Relaxed structures: Fm-3m Au(100) on R-3m SrCN2(01-12)

8 cells of Au(100) on 3 of SrCN2(01-12), with [001] along [2-1-10]; the film is strained by +0.9% and −3.9% in the plane and +2.4% along its normal. The learned potential PET-MAD placed the film on the substrate, for up to three pairs of terminations. DFT then relaxed up to 6 Å on each side of the interface, with the rest of the substrate held and the rest of the film rigid, and the same atoms of each slab alone.

The interface (Au48C18N36Sr18), relaxed in r2SCAN+rVV10:
120
Lattice="3.9522 0 0 0 16.599 0 0 0 43.2" pbc="T T F"
N 0.002 2.302 6.898
N 0.002 7.835 6.898
N 0.002 13.368 6.898
C 0.003 1.136 7.251
Sr 1.979 3.843 7.295
C 0.003 6.669 7.251
Sr 1.979 9.376 7.295
C 0.003 12.202 7.251
Sr 1.979 14.909 7.295
N 0.003 5.491 7.634
N 0.003 11.024 7.634
N 0.003 16.557 7.634
N 1.975 3.756 9.859
N 1.975 9.289 9.859
N 1.975 14.822 9.859
C 1.975 2.625 10.334
Sr 0.001 5.396 10.295
C 1.975 8.158 10.334
Sr 0.001 10.929 10.295
C 1.975 13.691 10.334
Sr 0.001 16.462 10.295
N 1.976 1.496 10.814
N 1.976 7.029 10.814
N 1.976 12.562 10.814
N 0 5.188 12.928
N 0 10.721 12.928
N 0 16.254 12.928
Sr 1.976 1.298 13.436
C 0 4.065 13.436
Sr 1.976 6.832 13.436
C 0 9.598 13.436
Sr 1.976 12.364 13.436
C 0 15.131 13.436
N 0 2.942 13.944
N 0 8.475 13.944
N 0 14.008 13.944
N 1.976 1.066 16.046
N 1.976 6.599 16.046
N 1.976 12.132 16.046
Sr 0 2.71 16.554
C 1.976 5.476 16.554
Sr 0 8.243 16.554
C 1.976 11.009 16.554
Sr 0 13.776 16.554
C 1.976 16.543 16.554
N 1.976 4.354 17.062
N 1.976 9.887 17.062
N 1.976 15.42 17.062
N 0 2.508 19.162
N 3.951 8.044 19.16
N 0 13.563 19.191
Sr 1.976 4.159 19.636
C 0 1.393 19.682
C 0 6.922 19.66
Sr 1.975 9.697 19.674
C 3.952 12.427 19.666
Sr 1.976 15.2 19.712
N 3.951 11.291 20.134
N 0 0.279 20.203
N 0 5.797 20.16
N 1.976 4.005 22.202
N 1.974 9.439 22.31
N 1.977 15.166 22.356
C 1.976 13.94 22.536
Sr 0 5.614 22.732
N 1.974 12.73 22.68
Sr 0.001 0.141 22.809
C 1.976 2.91 22.753
C 1.975 8.316 22.789
Sr 3.951 11.166 22.772
N 1.976 7.162 23.236
N 1.976 1.809 23.309
Au 1.975 6.724 25.549
Au 1.975 2.397 25.64
Au 3.951 4.532 25.727
Au 3.951 8.866 25.718
Au 1.975 10.876 25.729
Au 3.951 12.901 25.759
Au 1.975 14.928 25.772
Au 3.951 0.332 25.926
Au 1.975 4.607 27.733
Au 3.951 6.666 27.677
Au 3.951 2.532 27.784
Au 1.975 8.701 27.78
Au 1.975 0.455 27.923
Au 3.951 10.79 27.853
Au 1.975 12.86 27.858
Au 3.951 14.919 27.898
Au 1.975 6.635 29.849
Au 1.975 2.573 29.892
Au 3.951 4.613 29.873
Au 3.951 8.677 29.898
Au 1.975 10.753 29.916
Au 3.951 12.851 29.938
Au 1.975 14.955 29.94
Au 3.951 0.47 29.953
Au 1.974 0.428 32.018
Au 3.95 2.503 32.018
Au 1.974 4.578 32.018
Au 3.95 6.653 32.018
Au 1.974 8.727 32.018
Au 3.95 10.802 32.018
Au 1.974 12.877 32.018
Au 3.95 14.952 32.018
Au 3.947 0.42 34.139
Au 1.971 2.495 34.139
Au 3.947 4.569 34.139
Au 1.971 6.644 34.139
Au 3.947 8.719 34.139
Au 1.971 10.794 34.139
Au 3.947 12.869 34.139
Au 1.971 14.944 34.139
Au 1.971 0.421 36.243
Au 3.948 2.496 36.243
Au 1.971 4.571 36.243
Au 3.948 6.646 36.243
Au 1.971 8.721 36.243
Au 3.948 10.795 36.243
Au 1.971 12.87 36.243
Au 3.948 14.945 36.243

The strained slab of Fm-3m Au(100) alone (Au48), relaxed in r2SCAN+rVV10:
48
Lattice="3.9522 0 0 0 16.599 0 0 0 24" pbc="T T F"
Au 3.951 0.437 6.772
Au 1.975 2.512 6.772
Au 3.951 4.587 6.772
Au 1.975 6.662 6.772
Au 3.951 8.737 6.772
Au 1.975 10.812 6.772
Au 3.951 12.886 6.772
Au 1.975 14.961 6.772
Au 1.974 0.437 8.847
Au 3.95 2.512 8.847
Au 1.974 4.587 8.847
Au 3.95 6.662 8.847
Au 1.974 8.737 8.847
Au 3.95 10.812 8.847
Au 1.974 12.887 8.847
Au 3.95 14.961 8.847
Au 3.951 0.438 10.937
Au 1.975 2.513 10.937
Au 3.951 4.588 10.937
Au 1.975 6.663 10.937
Au 3.951 8.738 10.937
Au 1.975 10.813 10.937
Au 3.951 12.888 10.937
Au 1.975 14.963 10.937
Au 1.975 0.439 13.052
Au 3.951 2.514 13.052
Au 1.975 4.589 13.052
Au 3.951 6.664 13.052
Au 1.975 8.739 13.052
Au 3.951 10.814 13.052
Au 1.975 12.889 13.052
Au 3.951 14.964 13.052
Au 3.948 0.431 15.174
Au 1.972 2.506 15.174
Au 3.948 4.581 15.174
Au 1.972 6.656 15.174
Au 3.948 8.731 15.174
Au 1.972 10.806 15.174
Au 3.948 12.88 15.174
Au 1.972 14.955 15.174
Au 1.972 0.432 17.277
Au 3.948 2.507 17.277
Au 1.972 4.582 17.277
Au 3.948 6.657 17.277
Au 1.972 8.732 17.277
Au 3.948 10.807 17.277
Au 1.972 12.882 17.277
Au 3.948 14.957 17.277
